Relaxed point defects in Sc6Ni16Ge7 (Fm-3m)

Each is one defect in a periodic cell, named by the atoms that it adds and removes. Nearby atoms may have rearranged, and its site needn't be the most stable one. Unless it was free, the lattice is the bulk crystal's, which may come from another functional.

One interstitial C atom (CGe14Ni32Sc12, net moment 0.6 μB), relaxed in r2SCAN with the lattice free:
59
Lattice="-5.7722 0 5.7722 5.7722 0 5.7722 0 11.5537 0" pbc="T T T"
Sc 0.002 0.001 2.288
Ge 0.002 2.878 2.884
Ge 0.002 8.677 2.884
Sc 0.002 5.778 3.291
Ni -1.946 3.833 3.816
Ni 1.951 3.833 3.816
Ni -1.946 7.723 3.816
Ni 1.951 7.723 3.816
Ni -1.382 1.381 4.381
Ni 1.387 1.381 4.381
Ni -1.382 10.174 4.381
Ni 1.387 10.174 4.381
Sc -3.475 0.001 5.765
Ge 0.002 0.001 5.765
Sc 3.48 0.001 5.765
Ge -2.879 2.878 5.765
Ge 2.884 2.878 5.765
Sc 0.002 3.313 5.765
Sc -2.472 5.778 5.765
Sc 2.477 5.778 5.765
Sc 0.002 8.243 5.765
Ge -2.879 8.677 5.765
Ge 2.884 8.677 5.765
Ni -1.382 1.381 7.149
Ni 1.387 1.381 7.149
Ni -4.389 4.382 7.146
Ni 4.394 4.382 7.146
Ni -4.389 7.174 7.146
Ni 4.394 7.174 7.146
Ni -1.382 10.174 7.149
Ni 1.387 10.174 7.149
Ni -1.946 3.833 7.714
Ni 1.951 3.833 7.714
Ni -1.946 7.723 7.714
Ni 1.951 7.723 7.714
Ni -3.785 1.991 7.75
Ni 3.79 1.991 7.75
Ni -3.785 9.565 7.75
Ni 3.79 9.565 7.75
Sc 0.002 5.778 8.239
Ge 0.002 2.878 8.647
Ge 0.002 8.677 8.647
Ge -2.884 0.001 8.651
Ge 2.889 0.001 8.651
Ge -2.884 5.778 8.651
Ge 2.889 5.778 8.651
Sc 0.002 0.001 9.243
Ni -1.982 1.991 9.553
Ni 1.987 1.991 9.553
Ni -1.982 9.565 9.553
Ni 1.987 9.565 9.553
Ni -1.378 4.382 10.157
Ni 1.383 4.382 10.157
Ni -1.378 7.174 10.157
Ni 1.383 7.174 10.157
C 0.002 0.001 11.537
Sc 0.002 2.289 11.537
Ge 0.002 5.778 11.537
Sc 0.002 9.267 11.537
